Relaxed surfaces of GdLiHg6Cd4Te4Se8 (P1)

Miller indices refer to the conventional cell with roughly a = 13.3 Å, b = 7.7 Å, c = 7.2 Å, alpha = 90.0°, beta = 90.0°, gamma = 90.0°. A slab's termination, or an adsorbate's site, needn't be the most stable one. Unless it was free, the lattice is the bulk crystal's, which may come from another functional.

A (100) slab (4 Cd, 1 Gd, 6 Hg, 1 Li, 8 Se and 4 Te atoms, net moment 7 μB), relaxed in r2SCAN+rVV10 with the first 8 atoms held:
24
Lattice="7.2576 0 0 0.0335 7.6576 0 0 0 26.63" pbc="T T F"
Hg 7.198 2.597 12.089
Se 4.586 2.684 12.12
Se 1.119 5.013 12.08
Li 3.618 4.995 12.329
Gd 7.272 6.471 14.112
Hg 3.823 1.281 14.185
Se 1.052 1.356 14.298
Se 4.519 6.342 14.293
Se 4.587 2.433 7.616
Se 1.059 5.199 7.579
Hg 6.991 3.094 8.171
Hg 3.458 4.64 8.405
Cd 0.219 6.234 9.83
Te 1.079 1.267 9.915
Cd 3.937 1.329 9.905
Te 4.704 6.307 10.213
Cd 0.203 2.49 16.525
Te 4.611 2.5 16.61
Cd 3.807 5.222 16.56
Te 0.947 5.23 16.693
Hg 3.247 0.7 18.302
Hg 6.8 7.108 18.456
Se 0.896 1.523 18.905
Se 4.49 6.183 18.943

A (010) slab (8 Cd, 2 Gd, 12 Hg, 2 Li, 16 Se and 8 Te atoms, net moment 14 μB), relaxed in r2SCAN+rVV10 with the first 24 atoms held:
48
Lattice="7.2576 0 0 0.0565 13.2357 0 0 0 28.385" pbc="T T F"
Hg 3.823 2.384 11.632
Te 1.098 6.63 11.581
Hg 3.7 10.932 11.562
Se 1.027 10.995 11.618
Se 1.052 2.271 11.706
Cd 3.949 6.633 11.7
Cd 0.251 13.23 12.771
Hg 7.284 8.843 12.911
Se 4.633 8.858 12.947
Te 4.688 13.229 12.873
Se 4.586 4.447 13.037
Hg 7.198 4.478 12.95
Li 3.618 4.235 15.348
Se 1.119 4.484 15.366
Se 1.057 8.874 15.391
Hg 3.744 8.708 15.499
Te 1.064 13.191 15.486
Cd 3.907 13.194 15.59
Cd 0.194 6.685 16.563
Se 4.519 2.269 16.693
Te 4.676 6.404 16.664
Se 4.654 10.941 16.724
Gd 0.014 2.45 16.822
Hg 0.049 10.858 16.827
Te 0.906 13.19 7.493
Se 0.865 8.884 7.571
Se 0.861 4.422 7.677
Li 3.249 4.3 8.121
Hg 3.248 8.74 8.436
Cd 3.417 13.138 8.572
Cd 0.221 6.676 8.843
Se 4.438 2.249 9.027
Te 4.655 6.478 9.007
Gd 7.243 2.348 9.108
Se 4.674 10.938 9.087
Hg 0.236 10.955 9.055
Hg 3.938 2.203 19.307
Te 1.12 6.666 19.275
Hg 3.963 10.948 19.284
Se 1.088 11.01 19.299
Se 0.987 2.23 19.412
Cd 4.023 6.607 19.368
Cd 7.054 13.194 19.899
Hg 6.83 4.523 19.975
Hg 6.878 8.938 19.952
Se 4.432 4.372 20.758
Se 4.484 8.797 20.759
Te 4.488 13.192 20.857

A (1-10) slab (8 Cd, 2 Gd, 12 Hg, 2 Li, 16 Se and 8 Te atoms, net moment 14 μB), relaxed in r2SCAN+rVV10 with the first 16 atoms held:
48
Lattice="7.2576 0 0 0.023 15.2997 0 0 0 26.5705" pbc="T T F"
Te 4.676 2.383 11.992
Cd 0.194 2.676 12.046
Cd 0.251 10.24 12.038
Hg 3.744 4.96 12.136
Se 1.057 5.158 12.127
Te 4.688 10.189 12.127
Hg 3.879 12.88 12.248
Se 1.109 12.744 12.256
Te 1.132 1.281 14.33
Se 4.654 6.281 14.315
Cd 3.983 1.225 14.434
Hg 0.049 6.157 14.362
Te 1.064 8.848 14.37
Hg 7.255 14.032 14.438
Cd 3.907 8.799 14.461
Se 4.642 13.962 14.498
Te 1.03 5.314 7.48
Se 4.522 2.324 7.616
Se 4.602 10.058 7.593
Te 0.988 12.878 7.578
Hg 6.863 3.084 8.133
Cd 3.523 4.528 8.4
Hg 7.019 10.541 8.383
Cd 3.544 12.238 8.44
Li 3.644 1.211 9.679
Se 1.104 1.467 9.842
Hg 3.73 8.864 9.783
Hg 0.06 6.267 9.888
Se 1.028 8.86 9.946
Se 4.624 6.342 9.986
Se 4.582 14.095 9.959
Gd 0.108 14.247 10.114
Se 1.097 4.999 16.501
Hg 3.871 4.977 16.523
Hg 0.046 2.466 16.619
Se 4.548 10.255 16.583
Li 3.75 12.746 16.568
Se 1.198 12.969 16.629
Se 4.63 2.428 16.685
Gd 0.063 10.465 16.706
Cd 7.152 6.692 18.043
Hg 3.451 8.426 18.162
Cd 7.126 14.638 18.236
Hg 3.312 0.608 18.379
Se 0.957 8.944 18.819
Se 0.994 1.543 18.922
Te 4.617 6.131 18.99
Te 4.702 13.695 18.998

A (110) slab (8 Cd, 2 Gd, 12 Hg, 2 Li, 16 Se and 8 Te atoms, net moment 14 μB), relaxed in r2SCAN+rVV10 with the first 24 atoms held:
48
Lattice="7.2576 0 0 0.09 15.2829 0 0 0 28.8247" pbc="T T F"
Se 4.486 1.315 12.125
Gd 7.239 1.536 12.146
Te 1.098 6.356 12.149
Cd 3.949 6.418 12.25
Hg 7.284 8.937 12.19
Se 4.633 8.968 12.214
Te 1.064 13.991 12.241
Cd 3.907 14.045 12.329
Hg 3.823 2.707 14.32
Se 1.057 10.207 14.322
Se 1.052 2.646 14.441
Hg 7.198 5.179 14.412
Se 4.654 12.663 14.439
Se 4.586 5.196 14.503
Hg 3.744 10.117 14.498
Hg 7.306 12.643 14.57
Cd 0.194 8.9 16.433
Cd 0.194 1.209 16.504
Se 1.119 6.395 16.5
Te 4.632 1.26 16.592
Li 3.618 6.171 16.608
Hg 3.734 13.898 16.609
Se 1.06 13.98 16.625
Te 4.676 8.707 16.661
Se 1.037 6.271 7.688
Se 4.519 9.217 7.82
Hg 6.775 8.196 8.192
Hg 3.407 6.993 8.483
Se 0.914 2.414 9.806
Cd 0.217 4.926 9.814
Te 4.556 13.033 9.795
Se 1.02 10.02 9.926
Te 4.635 4.979 9.955
Hg 3.7 10.428 10.137
Li 3.308 2.601 10.266
Cd 7.065 12.205 10.443
Hg 6.855 12.574 18.292
Cd 3.343 2.94 18.364
Gd 7.202 5.035 18.578
Se 4.449 5.225 18.848
Te 1.086 10.276 18.782
Cd 3.999 10.402 18.769
Se 4.463 12.964 19.003
Te 0.83 2.212 19.095
Hg 6.825 8.528 20.295
Hg 3.13 7.086 20.378
Se 0.762 6.268 20.922
Se 4.462 9.113 21.096

A (2-10) slab (12 Cd, 3 Gd, 18 Hg, 3 Li, 24 Se and 12 Te atoms, net moment 21 μB), relaxed in r2SCAN+rVV10 with the first 34 atoms held:
72
Lattice="7.2576 0 0 -0.0105 20.2547 0 0 0 30.5973" pbc="T T F"
Te 4.688 6.748 11.905
Se 1.142 13.598 11.927
Hg 0.049 2.206 12.698
Se 4.654 2.339 12.694
Se 1.109 9.12 12.863
Hg 3.879 9.251 12.899
Te 1.064 4.747 13.586
Hg 0.05 18.307 13.617
Cd 3.907 4.671 13.656
Se 4.656 18.289 13.652
Te 4.699 13.873 14.229
Hg 3.734 0.439 14.313
Se 1.06 0.438 14.398
Cd 0.217 14.133 14.375
Hg 3.767 16.262 15.208
Hg -0.003 9.624 15.346
Se 1.08 16.452 15.263
Se 4.642 9.538 15.379
Se 4.576 5.349 16.125
Te 1.155 12.068 16.077
Cd 4.006 11.98 16.157
Gd 0.071 5.37 16.346
Li 3.675 7.653 16.731
Cd 0.284 1.029 16.842
Te 4.722 0.951 16.909
Se 1.176 7.801 16.931
Hg 0.072 16.665 17.702
Se 4.677 16.797 17.698
Se 1.142 3.324 17.867
Hg 3.913 3.454 17.903
Hg 0.083 12.511 18.62
Te 1.087 19.205 18.59
Se 4.69 12.493 18.656
Cd 3.93 19.129 18.66
Se 4.493 8.09 7.627
Se 4.496 3.759 8.388
Hg 6.913 8.234 8.504
Te 0.902 10.707 8.484
Cd 3.469 9.881 9.145
Te 4.501 19.634 9.105
Hg 6.871 3.92 9.278
Hg 3.85 6.113 9.28
Se 1.029 6.172 9.398
Se 4.443 15.402 9.991
Cd 7.047 19.938 10.011
Hg 3.915 1.842 10.142
Se 1.072 1.958 10.243
Hg 6.768 15.341 10.852
Se 4.5 11.204 11.141
Te 1.086 17.733 11.078
Cd 3.988 17.711 11.128
Gd 0.02 11.164 11.316
Li 3.676 13.687 11.623
Cd 0.273 6.817 11.852
Te 4.83 8.168 19.164
Se 1.107 14.908 19.391
Hg 3.859 14.914 19.412
Cd 0.396 8.406 19.464
Hg 3.306 10.352 19.643
Se 4.741 3.77 20.362
Hg 0.224 3.955 20.488
Cd 3.568 6.079 20.46
Se 0.956 10.79 20.457
Se 4.509 19.869 21.155
Gd 0.049 19.973 21.316
Li 3.372 1.913 21.393
Te 1.031 6.445 21.377
Cd 7.157 15.996 21.409
Hg 3.429 17.617 22.049
Se 1.032 2.068 22.131
Te 4.61 15.177 22.103
Se 0.954 17.859 22.875
